Relaxed crystal structures

BaAl2ZrO6 (I4/mmm), relaxed in r2SCAN:
{"group": "I4/mmm", "cell": {"a": 7.655, "c": 7.23}, "sites": [["Ba", "4c", 0, 0.5, 0], ["Al", "8f", 0.25, 0.25, 0.25], ["Zr", "2a", 0, 0, 0], ["Zr", "2b", 0, 0, 0.5], ["O", "8h", 0.1995, 0.1995, 0], ["O", "16n", 0, 0.2286, 0.2952]]}

BaAl2ZrO6 (C2/c), relaxed in r2SCAN:
{"group": "C2/c", "cell": {"a": 10.18, "b": 9.562, "c": 5.748, "beta": 104.6}, "sites": [["Ba", "4e", 0, 0.323, 0.25], ["Zr", "4e", 0, 0.9, 0.25], ["Al", "8f", 0.2855, 0.0885, 0.2003], ["O", "8f", 0.1047, 0.0757, 0.1196], ["O", "8f", 0.3605, 0.2551, 0.2757], ["O", "8f", 0.3424, 0.0109, -0.0336]]}

BaAl2ZrO6 (Pbcn), relaxed in r2SCAN:
{"group": "Pbcn", "cell": {"a": 9.945, "b": 9.531, "c": 5.652}, "sites": [["Ba", "4c", 0, 0.3271, 0.25], ["Zr", "4c", 0, 0.1024, 0.75], ["Al", "8d", 0.2807, 0.0893, 0.1559], ["O", "8d", 0.1039, 0.0787, 0.0868], ["O", "8d", 0.3604, 0.2569, 0.1434], ["O", "8d", 0.34, 1.0148, 0.4202]]}

BaAl2ZrO6 (C2/c), relaxed in r2SCAN:
{"group": "C2/c", "cell": {"a": 5.691, "b": 9.843, "c": 20.31, "beta": 95.91}, "sites": [["Ba", "8f", 0.2389, 0.0798, 0.4422], ["Zr", "4e", 0, 0.248, 0.25], ["Zr", "4e", 0, 0.5932, 0.25], ["Al", "8f", 0.7158, 0.9127, 0.39], ["Al", "8f", 0.2272, 0.7428, 0.3972], ["O", "8f", 0.2327, 0.1326, 0.3097], ["O", "8f", 0.6292, 0.9242, 0.306], ["O", "8f", 0.227, 0.7227, 0.3114], ["O", "8f", 0.4839, 0.3353, 0.4194], ["O", "8f", 0.7298, 0.0748, 0.4287], ["O", "8f", 0.4913, 0.8269, 0.4283]]}

BaAl2ZrO6 (C2/c), relaxed in r2SCAN:
{"group": "C2/c", "cell": {"a": 9.832, "b": 5.682, "c": 20.417, "beta": 98.37}, "sites": [["Ba", "8f", 0.1521, 0.5767, 0.194], ["Zr", "8f", 0.4221, 0.2386, -0.0006], ["Al", "8f", 0.3026, 0.0801, 0.1389], ["Al", "8f", 0.4741, 0.572, 0.1452], ["O", "8f", 0.0585, 0.5386, 0.0625], ["O", "8f", 0.2657, 0.1343, 0.0547], ["O", "8f", 0.4675, 0.5455, 0.059], ["O", "8f", 0.8896, 0.3236, 0.1697], ["O", "8f", 0.1517, 0.0798, 0.1773], ["O", "8f", 0.399, 0.3201, 0.1764]]}

SrAl2ZrO6 (C2/c), relaxed in r2SCAN:
{"group": "C2/c", "cell": {"a": 10.113, "b": 9.293, "c": 5.662, "beta": 105.15}, "sites": [["Sr", "4e", 0, 0.3258, 0.25], ["Zr", "4e", 0, 0.8999, 0.25], ["Al", "8f", 0.2891, 0.0895, 0.2173], ["O", "8f", 0.1066, 0.0848, 0.1266], ["O", "8f", 0.3645, 0.2578, 0.3106], ["O", "8f", 0.3496, 0.0193, -0.0218]]}

SrAl2ZrO6 (P-1), relaxed in r2SCAN:
{"group": "P-1", "cell": {"a": 5.591, "b": 5.647, "c": 9.989, "alpha": 101.77, "beta": 84.95, "gamma": 119.6}, "sites": [["Sr", "2i", 0.3473, 0.1566, 0.3862], ["Zr", "2i", 0.339, 0.6841, -0.0016], ["Al", "2i", 0.675, 0.7884, 0.2862], ["Al", "2i", 1.0136, 0.4716, 0.3014], ["O", "2i", 0.4268, 0.0506, 0.1312], ["O", "2i", 0.6191, 0.6546, 0.1131], ["O", "2i", 0.012, 0.4573, 0.1236], ["O", "2i", 0.8889, 0.1429, 0.3405], ["O", "2i", 0.8086, 0.6269, 0.3686], ["O", "2i", 0.3539, 0.6927, 0.3676]]}

BaAl2ZrO6 (P-1), relaxed in r2SCAN:
{"group": "P-1", "cell": {"a": 5.777, "b": 6.931, "c": 7.393, "alpha": 111.34, "beta": 90.11, "gamma": 100.05}, "sites": [["Ba", "2i", 0.2177, 0.3445, 0.1425], ["Al", "2i", 0.3057, 0.7885, 0.685], ["Al", "2i", 0.3069, 0.8475, 0.1608], ["Zr", "2i", 0.1945, 0.2315, 0.6077], ["O", "2i", 0.0381, 0.6985, 0.1854], ["O", "2i", 0.1104, 0.9015, 0.5916], ["O", "2i", 0.2565, 0.5132, 0.5807], ["O", "2i", 0.2623, 0.863, 0.9336], ["O", "2i", 0.3922, 0.1096, 0.3384], ["O", "2i", 0.4691, 0.2847, 0.8105]]}
